Relaxed structures from a DFT study of interstitial As in Ta2O5 (C2/c)

They can include metastable forms and reference structures, such as a clean host or a free molecule. Learned potentials proposed many of the starting structures, and made any amorphous part.

A periodic cell (AsO50Ta20, charge +4, net moment 1 μB), relaxed in DD-RSH-CAM:
71
Lattice="6.4114 -7.3006 0.0282 -7.7548 -2.4335 5.341 -5.068 -7.3006 -5.3974" pbc="T T T"
Ta -0.787 -13.441 -4.099
Ta -3.585 -10.888 -3.997
O -5.377 -6.752 -4.039
Ta -3.557 -6.329 -3.857
O -1.776 -14.928 -3.36
O -1.751 -10.064 -3.374
O 2.06 -11.81 -2.95
O -4.226 -9.426 -2.868
O -0.792 -12.413 -2.588
O -7.197 -10.006 -2.632
O -0.811 -7.532 -2.619
O -3.281 -11.829 -2.086
O 3.126 -9.364 -1.993
O -3.304 -6.927 -2.021
Ta -1.413 -10.926 -1.451
Ta -7.821 -8.571 -1.504
Ta -1.389 -6.03 -1.468
Ta -4.121 -13.371 -1.405
O -6.073 -7.863 -1.375
O 0.365 -10.296 -1.324
Ta -4.304 -8.549 -1.257
O 0.364 -5.368 -1.319
Ta 2.158 -10.886 -1.2
Ta 2.122 -6.06 -1.166
O -6.063 -12.84 -1.148
O -2.547 -14.297 -0.711
O -8.842 -11.846 -0.748
O -2.442 -9.388 -0.702
O 4.016 -6.915 -0.657
O -2.442 -4.511 -0.719
O -4.94 -10.01 -0.17
O -4.925 -5.15 -0.212
O 1.495 -2.705 -0.179
O 1.516 -7.552 -0.109
O -5.057 -14.808 0
O -1.636 -11.938 0.071
O -7.863 -9.498 0.069
O -1.441 -7.008 0.087
O -1.435 -2.155 0.112
O -7.691 -14.221 0.175
O -10.347 -10.114 0.586
O -3.948 -7.638 0.634
O -3.947 -2.781 0.604
As -6.064 -13.479 0.709
O -4.213 -12.56 0.696
O 2.55 -5.163 0.658
Ta -8.514 -10.952 1.194
Ta -2.056 -8.468 1.169
Ta -8.55 -6.106 1.225
Ta -2.034 -3.652 1.193
O -6.695 -11.686 1.327
O -0.314 -9.211 1.286
O -6.786 -6.755 1.265
Ta -5.003 -6.115 1.318
Ta 1.447 -8.572 1.424
O -0.289 -4.319 1.357
Ta -4.865 -10.742 1.503
O -3.115 -10.04 1.99
O -9.583 -7.65 1.975
O -3.077 -5.205 1.982
O -5.671 -9.395 2.543
O 0.761 -7.05 2.511
O -5.584 -4.633 2.462
O -8.582 -5.106 2.734
O -2.094 -7.56 2.767
O -4.588 -6.961 3.337
O -4.619 -2.105 3.293
Ta -2.883 -6.08 3.736
Ta -2.733 -10.912 3.939
O -0.962 -10.292 4.004
Ta -5.599 -3.683 4.004

A periodic cell (AsO50Ta20, charge +3), relaxed in DD-RSH-CAM:
71
Lattice="6.4114 -7.3006 0.0282 -7.7548 -2.4335 5.341 -5.068 -7.3006 -5.3974" pbc="T T T"
Ta -0.77 -13.35 -4.202
O -5.429 -6.785 -4.113
Ta -3.759 -11.009 -4.046
Ta -3.674 -6.145 -3.977
O -1.784 -14.899 -3.368
O -1.762 -10.04 -3.417
O -4.276 -9.514 -2.874
O 2.082 -11.928 -2.823
O -0.792 -12.407 -2.627
O -7.232 -9.971 -2.625
O -0.806 -7.564 -2.583
O -3.293 -11.8 -2.053
O 3.113 -9.398 -2.057
O -3.312 -6.975 -2.086
Ta -1.604 -10.896 -1.718
Ta -7.828 -8.465 -1.497
Ta -1.45 -6.116 -1.485
O -6.063 -7.839 -1.408
O 0.309 -5.418 -1.353
O -6.066 -12.654 -1.342
Ta 2.25 -10.917 -1.347
Ta -4.29 -8.532 -1.345
Ta -4.311 -13.381 -1.208
Ta 2.065 -6.135 -1.218
O 0.281 -10.425 -1.134
O -2.451 -14.247 -0.685
O -8.864 -11.796 -0.704
O -2.447 -9.397 -0.708
O 3.949 -6.969 -0.672
O -2.584 -4.55 -0.724
O -4.947 -9.991 -0.196
O 1.452 -7.601 -0.154
O -4.956 -14.85 -0.141
O 1.434 -2.688 -0.129
O -5.116 -5.061 0.035
O -1.526 -2.209 0.044
O -7.883 -14.305 0.073
O -1.401 -11.923 0.05
O -7.863 -9.425 0.075
O -1.56 -6.986 0.094
O -3.906 -12.47 0.632
O -10.375 -10.059 0.604
O -3.998 -7.645 0.608
O -4.016 -2.744 0.647
As 0.102 -11.161 0.664
O 2.417 -5.21 0.66
Ta -8.463 -10.899 1.15
Ta -2.161 -8.458 1.237
Ta -8.604 -6.163 1.227
Ta -2.223 -3.637 1.239
O -6.728 -11.599 1.335
O -6.77 -6.745 1.329
O -0.436 -4.341 1.266
Ta -4.942 -10.887 1.377
O -0.359 -8.897 1.427
Ta 1.5 -8.393 1.508
Ta -4.955 -6.308 1.585
O -3.116 -10.049 1.979
O -9.581 -7.634 1.976
O -3.187 -5.199 2.017
O -5.602 -9.434 2.502
O 0.839 -6.921 2.573
O -5.65 -4.699 2.613
O -8.558 -5.087 2.698
O -2.224 -7.5 2.793
O -4.642 -2.093 3.309
O -4.662 -6.986 3.379
Ta -2.754 -10.917 3.912
Ta -2.745 -6.013 3.93
O -0.987 -10.272 4.01
Ta -5.618 -3.624 4.13

A periodic cell (AsO50Ta20, charge +2, net moment 1 μB), relaxed in DD-RSH-CAM:
71
Lattice="6.4114 -7.3006 0.0282 -7.7548 -2.4335 5.341 -5.068 -7.3006 -5.3974" pbc="T T T"
Ta -0.784 -13.397 -4.185
O -5.424 -6.77 -4.109
Ta -3.684 -11.027 -4.012
Ta -3.686 -6.058 -3.962
O -1.778 -14.941 -3.377
O -1.773 -10.052 -3.406
O -4.303 -9.503 -2.919
O 2.07 -11.917 -2.785
O -0.799 -12.409 -2.644
O -7.2 -10.003 -2.634
O -0.813 -7.554 -2.596
O -3.298 -11.807 -2.077
O -3.321 -6.978 -2.096
O 3.133 -9.395 -2.05
Ta -1.495 -10.924 -1.595
Ta -7.84 -8.51 -1.498
Ta -1.472 -6.091 -1.498
O -6.074 -12.69 -1.374
Ta -4.295 -8.544 -1.39
O -6.077 -7.857 -1.417
O 0.304 -5.435 -1.358
Ta -4.288 -13.365 -1.271
Ta 2.205 -10.871 -1.301
O 0.311 -10.332 -1.225
Ta 2.048 -6.165 -1.218
O -2.467 -14.286 -0.703
O -8.876 -11.81 -0.701
O -2.483 -9.386 -0.727
O 3.946 -6.995 -0.68
O -2.578 -4.562 -0.728
O -4.956 -9.992 -0.205
O 1.437 -7.642 -0.17
O -4.964 -14.836 -0.148
O 1.466 -2.711 -0.141
O -1.484 -11.955 -0.002
O -1.398 -2.232 0.022
O -7.909 -14.336 0.059
O -7.884 -9.476 0.064
O -1.598 -6.974 0.07
O -5.128 -4.9 0.153
O -3.943 -12.486 0.629
O -10.391 -10.041 0.621
O -4.048 -7.617 0.563
O 2.423 -5.246 0.649
O -3.812 -2.713 0.581
As 0.242 -11.026 1.08
Ta -8.46 -10.961 1.196
Ta -2.21 -8.461 1.204
Ta -8.585 -6.128 1.172
Ta -2.164 -3.664 1.226
O -6.719 -11.622 1.336
O -6.756 -6.732 1.305
O -0.363 -4.362 1.268
Ta -4.93 -10.903 1.357
O -0.447 -8.787 1.465
Ta 1.479 -8.483 1.481
Ta -4.944 -6.312 1.564
O -3.146 -10.06 1.959
O -9.584 -7.614 1.957
O -3.192 -5.19 2.014
O -5.613 -9.451 2.504
O 0.848 -6.981 2.573
O -5.681 -4.597 2.567
O -8.543 -5.079 2.669
O -2.333 -7.509 2.779
O -4.634 -2.13 3.316
O -4.738 -6.942 3.366
Ta -2.754 -10.939 3.908
Ta -2.759 -6.033 3.933
O -0.973 -10.266 3.987
Ta -5.626 -3.581 4.27

A periodic cell (AsO50Ta20, charge +1), relaxed in DD-RSH-CAM:
71
Lattice="6.4114 -7.3006 0.0282 -7.7548 -2.4335 5.341 -5.068 -7.3006 -5.3974" pbc="T T T"
Ta -0.774 -13.408 -4.187
O -5.416 -6.768 -4.085
Ta -3.662 -11.016 -4.007
Ta -3.671 -6.046 -3.949
O -1.747 -14.955 -3.375
O -1.798 -10.067 -3.404
O -4.309 -9.499 -2.895
O 2.095 -11.913 -2.759
O -0.798 -12.398 -2.667
O -7.173 -10.01 -2.623
O -0.817 -7.574 -2.581
O -3.329 -11.817 -2.098
O -3.319 -6.985 -2.066
O 3.143 -9.402 -2.032
Ta -1.511 -10.954 -1.562
Ta -7.847 -8.541 -1.479
Ta -1.474 -6.093 -1.475
O -6.091 -12.732 -1.404
Ta -4.311 -8.543 -1.364
O -6.083 -7.854 -1.385
O 0.31 -5.444 -1.364
Ta -4.301 -13.383 -1.286
Ta 2.077 -6.117 -1.259
Ta 2.167 -10.891 -1.242
O 0.289 -10.307 -1.239
O -2.508 -14.359 -0.701
O -8.877 -11.817 -0.698
O -2.495 -9.402 -0.712
O 3.957 -6.994 -0.685
O -2.515 -4.556 -0.733
O -4.961 -10.004 -0.182
O 1.464 -7.624 -0.173
O -4.991 -14.856 -0.148
O -1.613 -12.087 -0.118
O 1.47 -2.698 -0.138
O -1.313 -2.221 0.027
O -7.904 -14.344 0.05
O -7.868 -9.502 0.083
O -1.576 -7.006 0.083
O -5.036 -4.92 0.061
O -3.689 -2.685 0.541
O -3.994 -12.518 0.639
O -10.386 -10.044 0.634
O -4.038 -7.602 0.611
O 2.431 -5.238 0.644
Ta -8.486 -10.974 1.215
As 0.099 -10.652 1.178
Ta -2.276 -8.467 1.213
Ta -8.582 -6.137 1.159
Ta -2.125 -3.66 1.222
O -6.742 -11.647 1.346
O -6.766 -6.715 1.294
O -0.336 -4.372 1.261
Ta -4.953 -10.944 1.372
Ta 1.53 -8.492 1.446
O -0.434 -8.805 1.487
Ta -4.976 -6.151 1.477
O -3.175 -10.065 1.957
O -9.581 -7.638 1.956
O -3.162 -5.177 2.006
O -5.63 -9.472 2.511
O 0.862 -6.998 2.567
O -8.546 -5.076 2.647
O -5.669 -4.539 2.57
O -2.325 -7.545 2.786
O -4.722 -6.921 3.334
O -4.61 -2.124 3.334
Ta -2.769 -10.961 3.906
O -0.973 -10.258 3.945
Ta -2.799 -6.046 3.922
Ta -5.629 -3.578 4.258

A periodic cell (AsO50Ta20, net moment 1 μB), relaxed in DD-RSH-CAM:
71
Lattice="6.4114 -7.3006 0.0282 -7.7548 -2.4335 5.341 -5.068 -7.3006 -5.3974" pbc="T T T"
Ta -0.762 -13.412 -4.128
Ta -3.659 -10.959 -3.971
O -5.422 -6.773 -4.043
Ta -3.64 -6.066 -3.964
O -1.82 -14.917 -3.357
O -1.803 -10.093 -3.372
O 2.044 -11.92 -2.788
O -4.265 -9.494 -2.817
O -0.826 -12.44 -2.574
O -7.236 -9.938 -2.632
O -0.824 -7.525 -2.641
O -3.331 -11.837 -2.049
O 3.102 -9.432 -1.992
O -3.295 -6.977 -2.018
Ta -1.47 -10.956 -1.457
Ta -7.907 -8.412 -1.523
O -6.058 -7.847 -1.483
O -6.134 -12.683 -1.362
Ta -1.474 -6.063 -1.439
O 0.342 -5.451 -1.386
Ta -4.354 -13.362 -1.326
Ta 2.093 -10.944 -1.258
O 0.303 -10.294 -1.33
Ta -4.284 -8.502 -1.282
Ta 2.135 -6.089 -1.167
O -2.586 -14.214 -0.779
O -8.902 -11.886 -0.685
O -2.474 -9.41 -0.698
O -2.462 -4.529 -0.681
O 3.961 -6.974 -0.625
O -4.908 -5.142 -0.153
O -4.996 -14.853 -0.146
O -4.971 -9.953 -0.079
O 1.451 -7.554 -0.064
O 1.444 -2.682 -0.114
O -7.917 -9.629 -0.04
O -7.875 -14.35 0.11
O -1.545 -11.917 0.078
O -1.449 -7.059 0.082
O -1.468 -2.154 0.113
O -4.019 -12.514 0.643
O -10.375 -10.056 0.638
O -3.899 -7.617 0.636
O 2.446 -5.194 0.689
O -3.977 -2.766 0.661
As -6.997 -8.117 1.031
Ta -8.566 -11.031 1.217
Ta -2.146 -8.523 1.234
Ta -8.619 -6.092 1.161
Ta -2.121 -3.596 1.232
O -6.764 -11.607 1.341
O -0.364 -9.212 1.323
O -0.356 -4.316 1.328
Ta -4.965 -10.989 1.43
Ta -4.815 -5.999 1.446
Ta 1.394 -8.555 1.457
O -6.691 -6.267 1.528
O -3.13 -10.076 1.995
O -9.69 -7.61 2.017
O -3.078 -5.189 2.016
O 0.71 -7.043 2.544
O -5.448 -4.466 2.561
O -5.554 -9.583 2.684
O -2.149 -7.563 2.787
O -8.651 -5.154 2.777
O -4.626 -6.977 3.343
O -4.651 -2.027 3.365
Ta -2.776 -10.97 3.894
O -1.013 -10.298 4.003
Ta -2.808 -6.103 3.954
Ta -5.628 -3.607 4.129

A periodic cell (AsO50Ta20, charge -1), relaxed in DD-RSH-CAM:
71
Lattice="6.4114 -7.3006 0.0282 -7.7548 -2.4335 5.341 -5.068 -7.3006 -5.3974" pbc="T T T"
Ta -0.769 -13.413 -4.127
O -5.424 -6.764 -4.087
Ta -3.65 -10.955 -3.982
Ta -3.648 -6.065 -3.96
O -1.82 -14.898 -3.351
O -1.785 -10.106 -3.384
O 2.017 -11.917 -2.785
O -4.221 -9.508 -2.827
O -0.816 -12.44 -2.575
O -7.229 -9.956 -2.603
O -0.868 -7.571 -2.573
O -3.325 -11.843 -2.049
O 3.1 -9.434 -1.992
O -3.305 -6.965 -2.015
O -5.984 -7.834 -1.671
Ta -1.47 -10.957 -1.452
Ta -7.84 -8.382 -1.477
O -6.138 -12.685 -1.362
Ta -1.471 -6.061 -1.437
Ta -4.351 -13.358 -1.319
Ta 2.095 -10.948 -1.254
O 0.306 -10.296 -1.314
Ta -4.287 -8.491 -1.299
O 0.34 -5.457 -1.344
Ta 2.134 -6.098 -1.174
O -2.599 -14.202 -0.776
O -8.906 -11.892 -0.68
O -2.453 -9.413 -0.693
O -2.463 -4.525 -0.674
O 3.963 -6.976 -0.629
O -4.901 -5.147 -0.159
O -4.996 -14.851 -0.144
O -4.971 -9.958 -0.1
O 1.464 -7.56 -0.055
O 1.448 -2.684 -0.125
O -7.976 -9.645 -0.026
O -7.88 -14.347 0.1
O -1.553 -11.922 0.075
O -1.461 -7.044 0.098
O -1.475 -2.152 0.122
O -4.035 -12.514 0.648
O -3.906 -7.63 0.625
O -10.396 -10.061 0.658
O 2.454 -5.198 0.685
O -3.974 -2.766 0.675
As -7.05 -8.116 0.96
Ta -8.565 -11.01 1.239
Ta -2.142 -8.522 1.227
Ta -8.612 -6.118 1.167
O -6.763 -11.597 1.349
O -0.355 -9.197 1.336
O -0.353 -4.307 1.331
Ta -2.126 -3.598 1.256
Ta -4.963 -10.981 1.419
Ta -4.841 -6.018 1.44
Ta 1.412 -8.549 1.48
O -6.691 -6.232 1.52
O -3.124 -10.082 1.99
O -9.726 -7.607 2.042
O -3.081 -5.194 2.014
O 0.704 -7.032 2.545
O -5.433 -4.46 2.562
O -5.542 -9.585 2.683
O -2.159 -7.568 2.785
O -8.656 -5.166 2.79
O -4.631 -6.98 3.341
O -4.647 -2.016 3.376
Ta -2.77 -10.984 3.896
Ta -2.816 -6.098 3.95
O -1.006 -10.309 3.998
Ta -5.607 -3.593 4.123

A periodic cell (AsO50Ta20, charge -2, net moment 1 μB), relaxed in DD-RSH-CAM:
71
Lattice="6.4114 -7.3006 0.0282 -7.7548 -2.4335 5.341 -5.068 -7.3006 -5.3974" pbc="T T T"
Ta -0.768 -13.416 -4.133
O -5.428 -6.77 -4.084
Ta -3.649 -10.96 -3.973
Ta -3.649 -6.064 -3.952
O -1.821 -14.895 -3.352
O -1.805 -10.111 -3.39
O 2.005 -11.92 -2.786
O -4.225 -9.512 -2.825
O -0.809 -12.435 -2.583
O -7.237 -9.955 -2.607
O -0.867 -7.565 -2.567
O -3.332 -11.846 -2.044
O 3.112 -9.43 -1.985
O -3.308 -6.967 -2.019
O -5.985 -7.847 -1.671
Ta -1.468 -10.948 -1.468
Ta -7.846 -8.382 -1.474
Ta -1.467 -6.061 -1.458
O -6.139 -12.678 -1.362
Ta -4.355 -13.359 -1.309
O 0.315 -10.295 -1.301
Ta -4.29 -8.496 -1.293
O 0.346 -5.457 -1.336
Ta 2.096 -10.948 -1.249
Ta 2.135 -6.098 -1.176
O -2.609 -14.209 -0.78
O -8.913 -11.896 -0.683
O -2.453 -9.41 -0.694
O -2.459 -4.52 -0.668
O 3.967 -6.976 -0.626
O -4.894 -5.144 -0.152
O -5.008 -14.854 -0.143
O -4.971 -9.957 -0.104
O 1.466 -7.561 -0.055
O 1.445 -2.689 -0.122
O -7.972 -9.644 -0.023
O -7.874 -14.346 0.101
O -1.562 -11.928 0.055
O -1.46 -7.044 0.095
O -1.468 -2.149 0.123
O -4.048 -12.527 0.641
O -3.906 -7.63 0.625
O -10.407 -10.061 0.657
O 2.458 -5.196 0.689
O -3.971 -2.761 0.677
As -7.046 -8.113 0.962
Ta -8.611 -6.117 1.148
Ta -8.559 -11.013 1.234
Ta -2.135 -8.51 1.217
Ta -2.128 -3.596 1.247
O -0.35 -9.196 1.334
O -0.355 -4.308 1.337
O -6.76 -11.59 1.352
Ta -4.952 -10.982 1.425
Ta -4.845 -6.025 1.446
Ta 1.413 -8.544 1.485
O -6.692 -6.226 1.524
O -3.118 -10.075 1.984
O -9.743 -7.602 2.042
O -3.075 -5.195 2.017
O 0.703 -7.036 2.545
O -5.431 -4.462 2.567
O -5.545 -9.586 2.686
O -2.155 -7.568 2.786
O -8.654 -5.16 2.788
O -4.62 -6.979 3.348
O -4.649 -2.02 3.378
Ta -2.765 -10.99 3.885
Ta -2.815 -6.097 3.946
O -1.001 -10.305 3.997
Ta -5.607 -3.597 4.133

A periodic cell (AsO50Ta20, charge -3), relaxed in DD-RSH-CAM:
71
Lattice="6.4114 -7.3006 0.0282 -7.7548 -2.4335 5.341 -5.068 -7.3006 -5.3974" pbc="T T T"
O 0.963 -14.052 -4.184
Ta -0.794 -13.402 -4.195
Ta -3.623 -10.984 -3.935
Ta -3.726 -5.964 -3.78
O -1.781 -14.938 -3.438
O -1.79 -10.034 -3.369
O -4.307 -9.513 -2.827
O -0.814 -12.415 -2.656
O -7.202 -10 -2.648
O -0.717 -7.513 -2.563
O -3.272 -11.836 -2.08
O -3.113 -7.173 -2.061
O -4.579 -5.416 -2.132
O 3.209 -9.336 -1.962
Ta -7.858 -8.485 -1.54
Ta -1.434 -6.113 -1.451
O -6.08 -12.753 -1.42
Ta -1.419 -10.957 -1.449
O -6.054 -7.886 -1.407
O 0.338 -5.407 -1.352
Ta -4.282 -13.469 -1.269
Ta 2.111 -11.019 -1.316
O 0.291 -10.26 -1.251
Ta -4.287 -8.577 -1.259
Ta 2.113 -6.086 -1.279
O -2.367 -14.213 -0.788
O -8.862 -11.794 -0.745
O -2.427 -9.429 -0.666
O 3.941 -6.978 -0.694
O -2.45 -4.542 -0.707
O -4.783 -14.928 -0.242
O -4.876 -10.047 -0.164
O 1.455 -7.566 -0.152
O 1.483 -2.665 -0.069
O -8.012 -14.362 -0.048
O -8.029 -9.324 0.026
O -1.337 -11.951 0.078
O -1.447 -7.037 0.122
O -5.032 -4.965 0.085
O -1.417 -2.176 0.082
O -3.723 -12.465 0.517
O -10.418 -10.026 0.577
O -3.952 -7.616 0.628
O -3.914 -2.719 0.62
O 2.414 -5.217 0.652
O -6.89 -11.182 1.139
Ta -8.675 -10.848 1.189
Ta -2.139 -8.535 1.229
Ta -8.521 -6.093 1.168
Ta -2.134 -3.644 1.187
O -0.345 -9.175 1.339
O -6.745 -6.812 1.292
O -0.35 -4.31 1.302
Ta -4.969 -11.051 1.421
Ta 1.435 -8.535 1.397
Ta -5.006 -6.092 1.448
As -6.023 -13.36 1.571
O -3.09 -10.075 1.98
O -9.56 -7.606 2.005
O -3.122 -5.185 1.987
O 0.834 -7.027 2.5
O -5.593 -9.503 2.55
O -5.638 -4.664 2.649
O -8.51 -5.122 2.718
O -2.163 -7.545 2.755
O -4.637 -6.98 3.325
O -4.628 -2.105 3.262
Ta -2.804 -10.957 3.889
Ta -2.809 -6.017 3.867
O -1.013 -10.257 3.97
Ta -5.666 -3.59 4.134

A periodic cell (AsO50Ta20, charge +4, atomic moments summing to 0.9 μB), relaxed in r2SCAN:
71
Lattice="6.4114 -7.3006 0.0282 -7.7548 -2.4335 5.341 -5.068 -7.3006 -5.3974" pbc="T T T"
Ta -0.699 -13.342 -4.192
Ta -3.675 -10.996 -4.069
O -5.384 -6.85 -4.111
Ta -3.628 -6.151 -3.983
O -1.751 -14.919 -3.39
O -1.753 -10.086 -3.422
O -4.272 -9.482 -2.951
O 2.079 -11.907 -2.9
O -0.729 -12.454 -2.564
O -7.208 -9.987 -2.59
O -0.753 -7.592 -2.558
O -3.271 -6.957 -2.058
O -3.263 -11.82 -2.04
O 3.131 -9.372 -2.044
Ta -1.535 -10.933 -1.634
Ta -1.403 -6.122 -1.458
Ta 2.279 -10.936 -1.392
Ta -7.792 -8.47 -1.441
Ta -4.263 -8.543 -1.379
O -6.025 -7.792 -1.386
O -6.049 -12.603 -1.348
O 0.34 -5.363 -1.347
Ta -4.301 -13.351 -1.209
Ta 2.103 -6.102 -1.245
O 0.343 -10.367 -1.148
O -8.851 -11.797 -0.75
O -2.402 -14.203 -0.704
O -2.425 -9.391 -0.732
O 3.969 -6.933 -0.693
O -2.53 -4.548 -0.722
O -4.925 -14.876 -0.176
O -4.944 -10.023 -0.249
O 1.447 -7.594 -0.182
O 1.453 -2.733 -0.229
O -5.046 -5.116 -0.046
O -7.816 -14.286 0.099
O -7.814 -9.441 0.128
O -1.416 -7.046 0.14
O -1.605 -2.179 0.111
O -1.309 -11.778 0.216
O -3.876 -12.478 0.645
O -10.348 -10.101 0.604
O -3.925 -7.709 0.621
O 2.47 -5.222 0.676
O -4.191 -2.827 0.706
As 0.338 -11.04 0.755
Ta -8.435 -10.962 1.183
Ta -2.096 -8.527 1.233
Ta -8.547 -6.148 1.248
O -6.696 -11.687 1.345
O -6.732 -6.801 1.322
O -0.383 -4.381 1.294
Ta -2.142 -3.675 1.265
Ta -4.937 -10.896 1.358
O -0.273 -9.287 1.383
Ta 1.557 -8.302 1.52
Ta -4.906 -6.338 1.495
O -3.094 -10.079 1.982
O -9.536 -7.65 1.966
O -3.173 -5.229 1.989
O -5.719 -4.523 2.399
O -5.596 -9.404 2.459
O 0.704 -6.941 2.531
O -2.128 -7.549 2.791
O -8.528 -5.128 2.786
O -4.639 -6.916 3.368
O -4.624 -2.046 3.358
Ta -2.751 -10.916 3.928
Ta -2.729 -6.017 3.913
O -0.976 -10.231 4.044
Ta -5.599 -3.572 4.144
